Relaxed structures from a DFT study of the coincidence interface of Rh(111) with Ta-terminated WC-type TaN(0001)

They can include metastable forms and reference structures, such as a clean host or a free molecule. Learned potentials proposed many of the starting structures, and made any amorphous part.

A slab (N39Rh65Ta52), relaxed in r2SCAN with the first 26 atoms held:
156
Lattice="10.7495 0 0 -5.3747 9.3093 0 0 0 30.5442" pbc="T T F"
N 0.032 0.004 23.102
N 2.927 0.72 23.102
N 5.821 1.436 23.102
N 8.715 2.152 23.102
N 0.859 2.868 23.102
N 3.753 3.584 23.102
N 6.647 4.3 23.102
N -1.208 5.016 23.102
N 1.686 5.732 23.102
N 4.58 6.448 23.102
N -3.275 7.165 23.102
N -0.381 7.881 23.102
N 2.513 8.597 23.102
Ta 4.58 0.242 24.544
Ta 7.474 0.958 24.544
Ta -0.381 1.674 24.544
Ta 2.513 2.391 24.544
Ta 5.407 3.107 24.544
Ta 8.301 3.823 24.544
Ta 0.446 4.539 24.544
Ta 3.34 5.255 24.544
Ta 6.234 5.971 24.544
Ta -1.621 6.687 24.544
Ta 1.273 7.403 24.544
Ta 4.167 8.119 24.544
Ta -3.689 8.835 24.544
Rh 9.541 1.901 7.036
Rh 0.138 4.234 7.027
Rh 8.192 4.242 7.027
Rh -1.204 6.572 7.027
Rh 1.49 6.573 7.036
Rh 4.164 6.576 7.036
Rh 6.844 6.575 7.036
Rh 2.832 8.893 7.036
Rh 5.504 8.889 7.036
Rh 1.481 1.902 7.059
Rh 4.167 1.913 7.075
Rh 6.853 1.912 7.056
Rh 2.824 4.24 7.056
Rh 5.5 4.245 7.059
Rh -2.552 8.896 7.056
Rh 0.145 8.902 7.059
Rh 0.128 1.114 9.206
Rh 2.825 1.126 9.222
Rh 5.519 1.145 9.222
Rh 8.195 1.126 9.202
Rh -1.216 3.442 9.153
Rh 1.476 3.443 9.185
Rh 4.156 3.468 9.222
Rh 6.837 3.479 9.185
Rh -2.567 5.81 9.153
Rh 0.16 5.796 9.153
Rh 2.835 5.795 9.202
Rh 5.494 5.81 9.206
Rh -3.904 8.128 9.202
Rh -1.187 8.127 9.185
Rh 1.504 8.124 9.206
Rh 4.167 8.119 9.211
Rh -1.208 5.016 11.226
Rh 0.112 2.654 11.346
Rh 8.161 2.696 11.323
Rh 1.492 4.981 11.323
Rh 6.836 5.054 11.346
Rh 0.178 7.34 11.346
Rh -2.527 7.372 11.323
Rh 1.488 0.365 11.412
Rh 4.193 0.365 11.382
Rh 6.848 0.367 11.412
Rh 9.518 0.358 11.409
Rh 2.813 2.664 11.382
Rh 5.494 2.71 11.382
Rh 4.165 5.008 11.412
Rh 2.838 7.325 11.409
Rh 5.519 7.366 11.409
Rh 0.127 4.2 13.401
Rh 8.167 4.268 13.401
Rh -1.168 6.581 13.401
Rh 4.167 1.913 13.645
Rh 1.387 1.891 13.725
Rh 9.404 1.922 13.653
Rh 6.789 1.984 13.681
Rh 2.795 4.149 13.681
Rh 5.537 4.331 13.725
Rh 1.54 6.445 13.653
Rh 4.252 6.599 13.738
Rh -3.819 6.682 13.653
Rh 0.201 8.826 13.725
Rh 2.808 8.806 13.738
Rh -2.458 8.916 13.681
Rh 5.441 8.953 13.738
Rh -1.208 5.016 15.429
Ta 7.891 3.391 15.844
Ta 1.025 4.399 15.844
Ta -1.79 7.259 15.844
Ta 4.582 0.388 15.925
Ta 7.449 0.794 15.911
Ta -0.358 1.633 15.915
Ta 2.639 2.316 15.925
Ta 5.28 3.035 15.925
Ta 3.495 5.315 15.911
Ta 6.186 5.972 15.915
Ta 1.297 7.444 15.915
Ta -3.818 8.94 15.911
Ta 4.167 8.119 15.962
N 0.001 0.013 17.446
N 2.907 0.734 17.447
N 5.818 1.411 17.447
N 8.703 2.112 17.396
N 0.889 2.866 17.398
N 3.776 3.594 17.447
N 6.631 4.275 17.398
N 1.727 5.743 17.396
N 4.604 6.471 17.446
N -3.304 7.194 17.396
N -0.395 7.907 17.398
N 2.521 8.565 17.446
N -1.208 5.016 17.549
Ta 4.576 0.241 18.82
Ta 7.471 0.943 18.818
Ta -0.385 1.679 18.808
Ta 2.514 2.394 18.82
Ta 5.41 3.104 18.82
Ta 8.307 3.821 18.78
Ta 0.445 4.544 18.78
Ta 3.355 5.26 18.818
Ta 6.24 5.973 18.808
Ta -1.626 6.683 18.78
Ta 1.271 7.397 18.808
Ta 4.167 8.119 18.837
Ta -3.7 8.846 18.818
N -1.208 5.016 20.239
N 0.031 0.009 20.262
N 2.923 0.721 20.26
N 5.821 1.432 20.26
N 8.716 2.149 20.251
N 0.858 2.869 20.252
N 3.756 3.586 20.26
N 6.649 4.301 20.252
N 1.688 5.735 20.251
N 4.586 6.447 20.262
N -3.278 7.165 20.251
N -0.381 7.879 20.252
N 2.509 8.593 20.262
Ta 4.579 0.241 21.693
Ta 7.474 0.958 21.693
Ta -0.381 1.677 21.689
Ta 2.512 2.392 21.693
Ta 5.409 3.107 21.693
Ta 8.302 3.822 21.681
Ta 0.446 4.54 21.681
Ta 3.34 5.255 21.693
Ta 6.236 5.97 21.689
Ta -1.622 6.687 21.681
Ta 1.271 7.402 21.689
Ta 4.167 8.119 21.698
Ta -3.689 8.836 21.693

A slab (N39Rh64Ta52), relaxed in r2SCAN with the first 26 atoms held:
155
Lattice="10.7495 0 0 -5.3747 9.3093 0 0 0 30.5442" pbc="T T F"
N 2.864 0.705 23.102
N 5.758 1.422 23.102
N 8.652 2.138 23.102
N 0.797 2.854 23.102
N 3.691 3.57 23.102
N 6.585 4.286 23.102
N -1.271 5.002 23.102
N 1.623 5.718 23.102
N 4.518 6.434 23.102
N -3.338 7.15 23.102
N -0.444 7.866 23.102
N 2.45 8.583 23.102
N 5.344 9.299 23.102
Ta 4.518 0.228 24.544
Ta 7.412 0.944 24.544
Ta -0.444 1.66 24.544
Ta 2.45 2.376 24.544
Ta 5.344 3.092 24.544
Ta 8.238 3.809 24.544
Ta 0.383 4.525 24.544
Ta 3.277 5.241 24.544
Ta 6.171 5.957 24.544
Ta -1.684 6.673 24.544
Ta 1.21 7.389 24.544
Ta 4.104 8.105 24.544
Ta -3.751 8.821 24.544
Rh 1.579 1.08 7.124
Rh 4.267 1.084 7.105
Rh 6.96 1.073 7.091
Rh 9.645 1.07 7.105
Rh 0.244 3.408 7.109
Rh 2.92 3.413 7.108
Rh 5.612 3.408 7.089
Rh 8.307 3.408 7.089
Rh -1.091 5.737 7.106
Rh 1.585 5.734 7.106
Rh 4.269 5.735 7.107
Rh 6.967 5.735 7.103
Rh 2.926 8.049 7.109
Rh -2.441 8.064 7.123
Rh 0.242 8.056 7.109
Rh 5.617 8.054 7.123
Rh 5.607 0.307 9.242
Rh 8.295 0.274 9.241
Rh -1.102 2.618 9.239
Rh 6.959 2.629 9.213
Rh 4.253 2.652 9.238
Rh -2.417 4.963 9.236
Rh 5.624 4.965 9.238
Rh 0.235 0.29 9.265
Rh 2.924 0.315 9.265
Rh 1.566 2.639 9.271
Rh 0.252 4.962 9.276
Rh 2.918 4.966 9.276
Rh -3.775 7.284 9.264
Rh -1.084 7.296 9.271
Rh 1.584 7.274 9.279
Rh 4.274 7.264 9.272
Rh 0.215 1.81 11.439
Rh 8.283 1.801 11.368
Rh 2.894 1.871 11.422
Rh 5.579 1.897 11.369
Rh -1.082 4.148 11.417
Rh 4.287 4.216 11.415
Rh 7.013 4.191 11.363
Rh -2.412 6.53 11.421
Rh 5.67 6.507 11.441
Rh -3.787 8.836 11.431
Rh 1.549 8.834 11.425
Rh 4.278 8.799 11.425
Rh -1.124 8.881 11.443
Rh 1.59 4.174 11.473
Rh 0.236 6.506 11.474
Rh 2.933 6.517 11.475
Rh 8.34 3.297 13.538
Rh 5.687 3.502 13.539
Rh 6.838 1.098 13.557
Rh 9.555 0.976 13.679
Rh 1.551 1.059 13.732
Rh 4.227 1.211 13.679
Rh 0.304 3.324 13.732
Rh 3.019 3.53 13.737
Rh -1.031 5.586 13.741
Rh 7.106 5.7 13.671
Rh 4.314 5.833 13.737
Rh 0.146 8.033 13.744
Rh 5.658 8.037 13.729
Rh -2.434 8.097 13.729
Rh 2.781 8.079 13.749
Rh 1.596 5.733 13.83
Ta 4.571 0.192 15.919
Ta 7.49 0.92 15.916
Ta -0.438 1.726 15.92
Ta 2.408 2.37 15.922
Ta 5.287 3.034 15.912
Ta 8.219 3.892 15.913
Ta 6.101 5.93 15.919
Ta -1.673 6.718 15.924
Ta 4.123 8.07 15.924
Ta -3.757 8.822 15.92
Ta 0.363 4.587 15.959
Ta 3.225 5.2 15.959
Ta 1.262 7.375 15.961
N 10.718 -0.001 17.382
N 2.869 0.699 17.381
N 5.773 1.401 17.384
N 8.661 2.162 17.382
N 0.799 2.874 17.414
N 3.673 3.557 17.413
N 6.557 4.284 17.381
N -1.276 5.026 17.415
N 1.62 5.72 17.441
N 4.494 6.428 17.416
N -3.352 7.149 17.383
N -0.433 7.856 17.417
N 2.467 8.576 17.417
Ta 4.521 0.224 18.807
Ta 7.416 0.948 18.804
Ta -0.444 1.668 18.807
Ta 2.45 2.373 18.811
Ta 5.342 3.086 18.803
Ta 8.232 3.814 18.803
Ta 0.379 4.529 18.826
Ta 3.273 5.237 18.827
Ta 6.162 5.955 18.807
Ta -1.691 6.675 18.812
Ta 1.211 7.391 18.828
Ta 4.104 8.109 18.812
Ta -3.754 8.822 18.8
N 2.864 0.703 20.247
N 5.759 1.421 20.247
N 8.651 2.142 20.247
N 6.581 4.285 20.247
N -3.343 7.151 20.247
N 5.345 9.302 20.247
N 0.796 2.853 20.255
N 3.691 3.564 20.255
N -1.278 5.004 20.255
N 1.622 5.719 20.265
N 4.517 6.435 20.255
N -0.447 7.868 20.256
N 2.453 8.588 20.256
Ta 4.517 0.228 21.689
Ta 7.412 0.946 21.688
Ta -0.444 1.661 21.688
Ta 2.45 2.375 21.69
Ta 5.344 3.091 21.688
Ta 8.236 3.809 21.688
Ta 0.381 4.525 21.695
Ta 3.277 5.24 21.695
Ta 6.17 5.957 21.688
Ta -1.687 6.674 21.691
Ta 1.21 7.39 21.695
Ta 4.105 8.107 21.691
Ta -3.752 8.822 21.687

A periodic cell (N39Rh96Ta52), relaxed in r2SCAN with the first 42 atoms held:
187
Lattice="10.7495 0 0 -5.3747 9.3093 0 -5.3747 3.1031 24.1894" pbc="T T T"
Rh 5.736 0.168 1.137
Rh 8.478 0.408 1.122
Rh 4.348 2.437 1.122
Rh 6.998 2.615 1.066
Rh -1 2.745 1.137
Rh 5.51 4.932 1.137
Rh -2.58 4.999 1.122
Rh 0.326 4.951 1.134
Rh 2.937 4.978 1.134
Rh 1.608 7.225 1.134
Rh 1.761 2.622 1.19
Rh -1.126 7.147 1.19
Rh 4.236 7.384 1.19
Rh 0.379 0.377 1.332
Rh -3.878 7.311 1.332
Rh -2.379 9.466 1.332
N 1.624 5.718 21.635
N 0.8 2.875 21.652
N 3.673 3.554 21.656
N -4.192 4.278 21.687
N -1.275 5.025 21.656
N -6.251 6.426 21.652
N -3.348 7.147 21.678
N -0.427 7.853 21.652
N 2.473 8.575 21.656
N -5.402 9.31 21.678
N -2.502 10.007 21.678
N 0.404 10.711 21.687
N -7.465 11.474 21.687
Ta 0.373 4.585 23.119
Ta 3.23 5.201 23.119
Ta -4.65 5.929 23.143
Ta -1.665 6.715 23.143
Ta 1.268 7.368 23.119
Ta -6.618 8.067 23.143
Ta -3.751 8.821 23.124
Ta -0.797 9.489 23.143
Ta -5.806 11.045 23.143
Ta -2.97 11.681 23.143
Ta 5.278 3.033 23.152
Ta -2.529 3.896 23.152
Ta -8.627 10.225 23.152
Rh 5.684 1.815 3.418
Rh 8.348 1.876 3.418
Rh 4.306 4.122 3.418
Rh -1.1 4.194 3.418
Rh 1.635 4.165 3.406
Rh 6.963 4.153 3.418
Rh 0.273 6.485 3.406
Rh 2.963 6.504 3.406
Rh 1.665 8.839 3.418
Rh 3.003 1.795 3.454
Rh 0.289 1.896 3.462
Rh -2.464 6.485 3.454
Rh 5.601 6.473 3.462
Rh -3.751 8.821 3.528
Rh -1.019 8.785 3.462
Rh 4.331 8.874 3.454
Rh 4.322 1.05 5.629
Rh -1.057 1.08 5.629
Rh 7.012 1.056 5.608
Rh -2.408 3.406 5.608
Rh 0.284 3.414 5.621
Rh 2.96 3.392 5.621
Rh 5.642 3.383 5.608
Rh -3.768 5.715 5.629
Rh -1.059 5.724 5.621
Rh 1.624 5.718 5.606
Rh 4.289 5.71 5.621
Rh 0.298 8.03 5.621
Rh 2.97 8.038 5.621
Rh 1.627 1.075 5.659
Rh -5.106 8.042 5.659
Rh -2.399 8.037 5.659
Rh -1.067 2.611 7.798
Rh 1.606 2.63 7.826
Rh 4.294 2.631 7.796
Rh 6.998 2.615 7.769
Rh -2.385 4.949 7.796
Rh 0.289 4.947 7.833
Rh 2.959 4.947 7.833
Rh 5.66 4.941 7.798
Rh 4.307 7.247 7.826
Rh -3.74 7.266 7.822
Rh -1.042 7.277 7.826
Rh 1.624 7.26 7.833
Rh -5.103 9.589 7.822
Rh -2.41 9.608 7.822
Rh 0.278 9.601 7.798
Rh 2.962 9.574 7.796
Rh -2.424 1.785 9.941
Rh 5.616 1.88 9.941
Rh -3.696 4.18 9.941
Rh 0.253 1.793 10.016
Rh 2.93 1.858 9.997
Rh -1.037 4.137 9.995
Rh 1.628 4.162 10.05
Rh 4.323 4.205 9.995
Rh -5.042 6.493 10.016
Rh -2.373 6.517 9.997
Rh 0.274 6.492 10.05
Rh 2.969 6.499 10.05
Rh -6.436 8.779 9.997
Rh -3.751 8.821 10.003
Rh 1.585 8.812 9.995
Rh -1.09 8.867 10.016
Rh -2.364 3.28 12.106
Rh 5.729 3.483 12.106
Rh 1.507 10.391 12.106
Rh -3.607 5.687 12.249
Rh -6.537 10.263 12.249
Rh -1.109 10.512 12.249
Rh 0.349 3.311 12.305
Rh 3.06 3.52 12.315
Rh -0.998 5.573 12.315
Rh 4.346 5.818 12.305
Rh -5.06 8.02 12.297
Rh 0.176 8.025 12.305
Rh -2.403 8.088 12.297
Rh 2.809 8.061 12.315
Rh -3.79 10.355 12.297
Rh 1.624 5.718 12.403
Ta 2.407 2.368 14.491
Ta 5.284 3.034 14.48
Ta -2.53 3.89 14.48
Ta 0.368 4.585 14.527
Ta 3.233 5.197 14.527
Ta -4.643 5.929 14.488
Ta -1.669 6.715 14.491
Ta 1.27 7.372 14.527
Ta -6.616 8.071 14.491
Ta -3.751 8.821 14.488
Ta -0.8 9.494 14.488
Ta 2.118 10.229 14.48
Ta -5.809 11.04 14.488
N -2.087 2.162 15.95
N -4.191 4.282 15.95
N -3.349 7.148 15.949
N -5.401 9.309 15.949
N -2.503 10.006 15.949
N 0.399 10.709 15.95
N 0.801 2.873 15.982
N 3.675 3.553 15.981
N -1.277 5.023 15.981
N 1.624 5.718 16.005
N 4.499 6.428 15.982
N -0.429 7.853 15.982
N 2.472 8.577 15.981
Ta 2.453 2.37 17.379
Ta 5.344 3.083 17.373
Ta -2.518 3.813 17.373
Ta 0.38 4.528 17.391
Ta 3.276 5.235 17.391
Ta -4.586 5.954 17.376
Ta -1.69 6.674 17.379
Ta 1.215 7.39 17.391
Ta -6.641 8.11 17.379
Ta -3.751 8.821 17.37
Ta -0.85 9.531 17.376
Ta 2.045 10.257 17.373
Ta -5.816 10.978 17.376
N 0.797 2.852 18.817
N 3.695 3.558 18.818
N -4.17 4.282 18.817
N -1.282 5.005 18.818
N 1.624 5.718 18.82
N -6.231 6.435 18.817
N -3.344 7.15 18.815
N -0.445 7.867 18.817
N 2.459 8.591 18.818
N -5.402 9.304 18.815
N -2.507 10.009 18.815
N 0.39 10.727 18.817
N -7.472 11.454 18.817
Ta 0.379 4.529 20.248
Ta 3.276 5.235 20.248
Ta 1.216 7.39 20.248
Ta 5.344 3.083 20.262
Ta -2.518 3.813 20.262
Ta -4.586 5.953 20.257
Ta -1.69 6.674 20.255
Ta -6.641 8.11 20.255
Ta -3.751 8.821 20.255
Ta -0.85 9.531 20.257
Ta -8.704 10.257 20.262
Ta -5.817 10.978 20.257
Ta -2.922 11.679 20.255

A periodic cell (N39Rh95Ta52), relaxed in r2SCAN with the first 42 atoms held:
186
Lattice="10.7495 0 0 -5.3747 9.3093 0 -5.3747 3.1031 24.1894" pbc="T T T"
Rh 5.736 0.168 1.137
Rh 8.477 0.408 1.122
Rh 4.348 2.437 1.122
Rh 6.998 2.615 1.066
Rh -1.001 2.745 1.137
Rh 5.51 4.932 1.137
Rh -2.58 4.999 1.122
Rh 0.326 4.951 1.134
Rh 2.937 4.978 1.134
Rh 1.608 7.226 1.134
Rh 1.76 2.622 1.19
Rh -1.126 7.148 1.19
Rh 4.236 7.385 1.19
Rh 0.379 0.377 1.332
Rh -3.879 7.311 1.332
Rh -2.38 9.466 1.332
N 1.623 5.718 21.635
N 0.799 2.875 21.652
N 3.673 3.554 21.656
N -4.192 4.278 21.687
N -1.276 5.026 21.656
N -6.252 6.426 21.652
N -3.349 7.147 21.678
N -0.427 7.853 21.652
N 2.473 8.575 21.656
N -5.403 9.31 21.678
N -2.502 10.007 21.678
N 0.404 10.711 21.687
N -7.465 11.475 21.687
Ta 0.372 4.586 23.119
Ta 3.23 5.201 23.119
Ta -4.65 5.93 23.143
Ta -1.665 6.715 23.143
Ta 1.268 7.368 23.119
Ta -6.618 8.068 23.143
Ta -3.751 8.821 23.124
Ta -0.798 9.489 23.143
Ta -5.806 11.045 23.143
Ta -2.97 11.681 23.143
Ta 5.277 3.033 23.152
Ta -2.529 3.896 23.152
Ta -8.628 10.225 23.152
Rh 5.68 1.796 3.421
Rh 8.344 1.858 3.427
Rh 1.63 4.148 3.417
Rh 4.302 4.104 3.423
Rh 6.963 4.134 3.426
Rh -1.101 4.173 3.432
Rh 0.267 6.466 3.414
Rh 2.958 6.486 3.416
Rh 1.66 8.819 3.424
Rh 2.997 1.779 3.462
Rh 0.283 1.878 3.475
Rh -2.465 6.466 3.462
Rh 5.599 6.455 3.467
Rh -3.756 8.805 3.533
Rh -1.024 8.767 3.464
Rh 4.327 8.857 3.46
Rh -1.066 1.045 5.641
Rh 4.317 1.021 5.64
Rh 7.003 1.025 5.614
Rh -2.414 3.372 5.625
Rh 2.955 3.363 5.633
Rh 5.638 3.352 5.611
Rh -3.775 5.686 5.639
Rh -1.067 5.697 5.644
Rh 1.611 5.693 5.624
Rh 4.28 5.682 5.627
Rh 0.287 8.005 5.626
Rh 2.96 8.011 5.633
Rh 1.623 1.044 5.672
Rh 0.278 3.376 5.652
Rh -5.111 8.013 5.666
Rh -2.406 8.01 5.666
Rh -1.072 2.563 7.821
Rh 4.295 2.591 7.811
Rh 6.993 2.571 7.785
Rh -2.392 4.901 7.814
Rh 2.941 4.915 7.84
Rh 5.651 4.904 7.804
Rh -3.744 7.227 7.831
Rh -1.051 7.24 7.842
Rh 4.295 7.21 7.836
Rh -5.106 9.55 7.836
Rh 2.945 9.531 7.814
Rh -2.405 9.571 7.839
Rh 0.27 9.569 7.822
Rh 1.614 2.584 7.856
Rh 0.273 4.898 7.852
Rh 1.604 7.228 7.855
Rh -2.411 1.718 9.965
Rh 0.269 1.736 10.041
Rh 5.629 1.856 9.976
Rh -1.065 4.045 10.041
Rh -3.7 4.119 9.954
Rh 4.288 4.171 9.978
Rh -5.054 6.45 10.018
Rh -2.386 6.457 10.013
Rh -6.449 8.736 10.005
Rh -3.74 8.782 10.012
Rh 1.544 8.8 10.048
Rh 2.971 1.806 10.05
Rh 1.617 4.105 10.065
Rh 0.255 6.416 10.05
Rh 2.94 6.477 10.065
Rh -1.09 8.827 10.063
Rh 5.638 3.49 12.05
Rh -2.521 3.085 12.19
Rh -6.501 10.19 12.247
Rh 0.346 3.227 12.322
Rh 3.065 3.421 12.318
Rh -3.641 5.604 12.255
Rh 4.296 5.811 12.3
Rh 0.064 7.798 12.307
Rh -5.064 7.976 12.293
Rh -2.439 8.016 12.263
Rh 2.701 8.098 12.327
Rh -3.711 10.313 12.319
Rh -1.067 5.404 12.361
Rh 1.598 5.651 12.408
Rh 0.801 10.276 12.393
Ta -0.822 9.525 14.394
Ta 2.138 10.283 14.45
Ta 2.397 2.384 14.503
Ta 5.308 3.026 14.464
Ta -2.494 3.911 14.496
Ta 0.365 4.588 14.535
Ta 3.235 5.203 14.521
Ta -4.643 5.949 14.485
Ta -1.658 6.74 14.481
Ta 1.273 7.389 14.517
Ta -6.618 8.092 14.477
Ta -3.746 8.828 14.487
Ta -5.806 11.041 14.493
N -4.181 4.296 15.943
N -3.344 7.161 15.945
N -0.428 7.899 15.945
N -5.403 9.32 15.945
N -2.513 10.018 15.949
N 0.409 10.724 15.919
N -2.082 2.182 15.953
N 0.798 2.884 15.994
N 3.681 3.562 15.971
N -1.269 5.045 15.988
N 1.622 5.736 15.999
N 4.5 6.44 15.974
N 2.474 8.608 15.961
Ta -0.851 9.549 17.347
Ta 2.455 2.381 17.379
Ta 5.346 3.095 17.363
Ta -2.515 3.829 17.375
Ta 0.382 4.544 17.393
Ta 3.278 5.247 17.384
Ta -4.585 5.964 17.371
Ta -1.687 6.693 17.371
Ta 1.216 7.411 17.378
Ta -6.643 8.122 17.37
Ta -3.75 8.831 17.366
Ta 2.047 10.272 17.361
Ta -5.816 10.989 17.377
N 0.798 2.861 18.819
N 3.697 3.567 18.814
N -4.17 4.29 18.815
N -1.28 5.017 18.817
N 1.626 5.73 18.816
N -6.231 6.444 18.813
N -3.342 7.158 18.811
N -0.443 7.881 18.807
N 2.458 8.601 18.81
N -5.402 9.311 18.812
N -2.504 10.016 18.809
N 0.389 10.735 18.805
N -7.472 11.462 18.815
Ta 0.38 4.534 20.248
Ta 3.276 5.24 20.246
Ta 1.216 7.396 20.243
Ta -0.849 9.536 20.249
Ta 5.344 3.087 20.257
Ta -2.518 3.818 20.261
Ta -4.586 5.958 20.254
Ta -1.689 6.68 20.251
Ta -6.641 8.114 20.251
Ta -3.75 8.825 20.253
Ta -8.705 10.262 20.257
Ta -5.817 10.982 20.256
Ta -2.921 11.683 20.253

A periodic cell (N39Rh95Ta52), relaxed in r2SCAN with the first 42 atoms held:
186
Lattice="10.7495 0 0 -5.3747 9.3093 0 -5.3747 3.1031 24.1894" pbc="T T T"
Rh 5.736 0.168 1.137
Rh 8.477 0.408 1.122
Rh 4.348 2.437 1.122
Rh 6.998 2.615 1.066
Rh -1.001 2.745 1.137
Rh 5.51 4.932 1.137
Rh -2.58 4.999 1.122
Rh 0.326 4.951 1.134
Rh 2.937 4.978 1.134
Rh 1.608 7.226 1.134
Rh 1.76 2.622 1.19
Rh -1.126 7.148 1.19
Rh 4.236 7.385 1.19
Rh 0.379 0.377 1.332
Rh -3.879 7.311 1.332
Rh -2.38 9.466 1.332
N 1.623 5.718 21.635
N 0.799 2.875 21.652
N 3.673 3.554 21.656
N -4.192 4.278 21.687
N -1.276 5.026 21.656
N -6.252 6.426 21.652
N -3.349 7.147 21.678
N -0.427 7.853 21.652
N 2.473 8.575 21.656
N -5.403 9.31 21.678
N -2.502 10.007 21.678
N 0.404 10.711 21.687
N -7.465 11.475 21.687
Ta 0.372 4.586 23.119
Ta 3.23 5.201 23.119
Ta -4.65 5.93 23.143
Ta -1.665 6.715 23.143
Ta 1.268 7.368 23.119
Ta -6.618 8.068 23.143
Ta -3.751 8.821 23.124
Ta -0.798 9.489 23.143
Ta -5.806 11.045 23.143
Ta -2.97 11.681 23.143
Ta 5.277 3.033 23.152
Ta -2.529 3.896 23.152
Ta -8.628 10.225 23.152
Rh 5.716 1.807 3.423
Rh 8.381 1.868 3.424
Rh 4.338 4.112 3.43
Rh 6.997 4.143 3.426
Rh -1.064 4.185 3.432
Rh 1.669 4.158 3.419
Rh 0.304 6.476 3.419
Rh 2.993 6.493 3.418
Rh 1.694 8.831 3.422
Rh 3.034 1.79 3.462
Rh 0.322 1.891 3.473
Rh -2.435 6.476 3.461
Rh 5.634 6.46 3.472
Rh -3.722 8.813 3.533
Rh -0.991 8.778 3.464
Rh 4.362 8.864 3.461
Rh 4.375 1.037 5.639
Rh 7.061 1.044 5.621
Rh -1.008 1.067 5.636
Rh -2.357 3.392 5.619
Rh 0.334 3.398 5.646
Rh 3.019 3.373 5.648
Rh 5.697 3.366 5.623
Rh -3.719 5.7 5.643
Rh -1.012 5.712 5.636
Rh 1.673 5.71 5.636
Rh 4.339 5.694 5.635
Rh 0.345 8.022 5.628
Rh 3.019 8.028 5.628
Rh 1.68 1.061 5.669
Rh -5.058 8.029 5.667
Rh -2.352 8.026 5.666
Rh -1.002 2.593 7.82
Rh 1.681 2.612 7.847
Rh 4.381 2.604 7.838
Rh 7.072 2.595 7.793
Rh -2.317 4.93 7.816
Rh 5.73 4.916 7.822
Rh -3.678 7.249 7.832
Rh 4.368 7.226 7.837
Rh -0.977 7.265 7.838
Rh -5.04 9.575 7.834
Rh -2.341 9.595 7.836
Rh 0.35 9.59 7.818
Rh 3.026 9.561 7.808
Rh 0.361 4.932 7.851
Rh 3.034 4.921 7.855
Rh 1.69 7.251 7.853
Rh -2.338 1.758 9.985
Rh 0.342 1.774 10.037
Rh 3.035 1.831 10.029
Rh 5.763 1.833 10.024
Rh -3.601 4.142 9.978
Rh -0.952 4.126 10.012
Rh 4.433 4.169 10.04
Rh -4.967 6.468 10.021
Rh -2.302 6.499 10.009
Rh -6.371 8.758 10
Rh -3.675 8.798 10.01
Rh 1.66 8.824 10.039
Rh -1 8.856 10.027
Rh 1.719 4.143 10.062
Rh 0.348 6.487 10.067
Rh 3.047 6.474 10.057
Rh -2.235 3.211 12.144
Rh 5.889 3.407 12.171
Rh -6.454 10.216 12.217
Rh 0.466 3.282 12.329
Rh 3.175 3.478 12.344
Rh -0.917 5.571 12.317
Rh -3.519 5.667 12.273
Rh 4.431 5.765 12.307
Rh -4.986 7.989 12.304
Rh 2.896 8.043 12.267
Rh -2.308 8.073 12.306
Rh 0.295 8.061 12.272
Rh -3.669 10.337 12.298
Rh -0.922 10.491 12.262
Rh 1.696 5.69 12.397
Ta 2.023 10.266 14.332
Ta 2.357 2.378 14.5
Ta 5.217 3.045 14.498
Ta -2.59 3.877 14.478
Ta 0.346 4.588 14.525
Ta 3.219 5.207 14.527
Ta -4.666 5.945 14.485
Ta -1.704 6.701 14.489
Ta 1.257 7.378 14.508
Ta -6.65 8.113 14.477
Ta -3.781 8.83 14.487
Ta -0.853 9.483 14.495
Ta -5.867 11.063 14.475
N -2.146 2.157 15.903
N -3.375 7.153 15.946
N 2.442 8.608 15.926
N -5.433 9.326 15.94
N 0.35 10.717 15.928
N 0.765 2.879 15.982
N 3.635 3.565 15.993
N -4.23 4.289 15.951
N -1.311 5.02 15.975
N 1.599 5.724 15.999
N 4.475 6.444 15.973
N -0.457 7.853 15.973
N -2.539 10.014 15.957
Ta 2.014 10.264 17.329
Ta 2.423 2.376 17.382
Ta 5.315 3.09 17.374
Ta -2.549 3.815 17.365
Ta 0.353 4.533 17.387
Ta 3.251 5.246 17.388
Ta -4.612 5.962 17.373
Ta -1.713 6.675 17.375
Ta 1.192 7.399 17.377
Ta -6.667 8.123 17.364
Ta -3.776 8.828 17.368
Ta -0.876 9.534 17.372
Ta -5.847 10.983 17.365
N 0.776 2.856 18.815
N 3.676 3.564 18.818
N -4.188 4.286 18.814
N -1.301 5.007 18.814
N 1.606 5.724 18.815
N -6.248 6.443 18.812
N -3.36 7.154 18.812
N -0.46 7.869 18.812
N 2.439 8.601 18.8
N -5.422 9.31 18.809
N -2.525 10.013 18.814
N 0.376 10.729 18.806
N -7.496 11.453 18.802
Ta 0.37 4.531 20.247
Ta 3.267 5.238 20.247
Ta 1.208 7.393 20.243
Ta -6.651 8.113 20.249
Ta 5.335 3.085 20.26
Ta -2.528 3.814 20.258
Ta -4.596 5.956 20.255
Ta -1.699 6.676 20.253
Ta -3.761 8.823 20.254
Ta -0.858 9.533 20.254
Ta -8.714 10.259 20.251
Ta -5.828 10.98 20.252
Ta -2.932 11.682 20.255
